Crystal record: La2Mn3ZnSn4 (P-4m2)

This crystal was built from La2Mn3ZnGe4 (P-4m2; itself a constructed crystal) by replacing Ge by Sn.

We optimised the atoms and lattice with plane-wave PBEsol in VASP, keeping the symmetry. We then ran r2SCAN (GPAW) on the result. For comparison we relaxed it with the machine-learned potential SevenNet-l3i5.

Computing times, on virtual CPUs of a shared Intel Xeon server
Method | k-points | One run
PBEsol (VASP) | 8×8×3 | not given
r2SCAN (GPAW) | 8×8×3 | 7.7 min on 8 CPUs
SevenNet-l3i5 | n/a | under 1 s on 1 CPU
PBEsol+DMFT (w2dynamics) | 8×8×4 | not given
One run is the wall time to compute the 10-atom cell from scratch, at fixed geometry with those k-points, plus any analysis of its bands, orbitals and charges, which differs between methods. DMFT's k-points and times are for primitive cells, which can have fewer atoms, and one run covers its bands and all the iterations of its loop.

The formation energy's elemental references include antiferromagnetic fcc Mn. The density of states is a broadened average over interpolated bands, and can be 20% or more from the value at the Fermi level itself. Bulk La2Mn3ZnSn4 was computed with parallel spins. At its relaxed geometry under PBEsol, one antiparallel start ends about 25 meV per magnetic atom lower, so the moment, gap and stability given are not the ground state's.

Property | PBEsol | SevenNet-l3i5 | r2SCAN
Formation energy (eV/atom) | −0.269 | −0.294 | n/a
Spin moment per atom (μB) | 1.02 | n/a | 1.13
Volume per atom (Å³) | 22.33 | 23.52 | n/a
Density of states at E_F (states/eV per atom) | 0.70 | n/a | 0.48

It has no band gap in PBEsol, and the states at the Fermi level are mainly Mn d. Dynamical mean-field theory (PBEsol+DMFT in w2dynamics; U = 6 eV and J = 0.76 eV on Mn d; no 4f states) describes the paramagnet at 600 K. Such results depend on U and J. The paramagnet is a bad metal, in which d electrons of Mn scatter too strongly to form quasiparticles, so it has no mass enhancement. It has unscreened d moments of up to 3.4 μB.

At 0 K, SevenNet-l3i5 finds a vibration that is very soft or unstable.

The crystal is tetragonal (P-4m2). Its primitive cell in JSON:
{"lattice_angstrom": [[4.377, 0.0, 0.0], [0.0, 4.377, 0.0], [0.0, 0.0, 11.6554]], "species": ["Mn", "Mn", "Mn", "Zn", "Sn", "Sn", "Sn", "Sn", "La", "La"], "fractional": [[0.0, 0.0, 0.0], [0.5, 0.5, 0.0], [0.5, 0.5, 0.5], [0.0, 0.0, 0.5], [0.0, 0.5, 0.6301], [0.5, 0.0, 0.3699], [0.0, 0.5, 0.8746], [0.5, 0.0, 0.1254], [0.0, 0.5, 0.2477], [0.5, 0.0, 0.7523]]}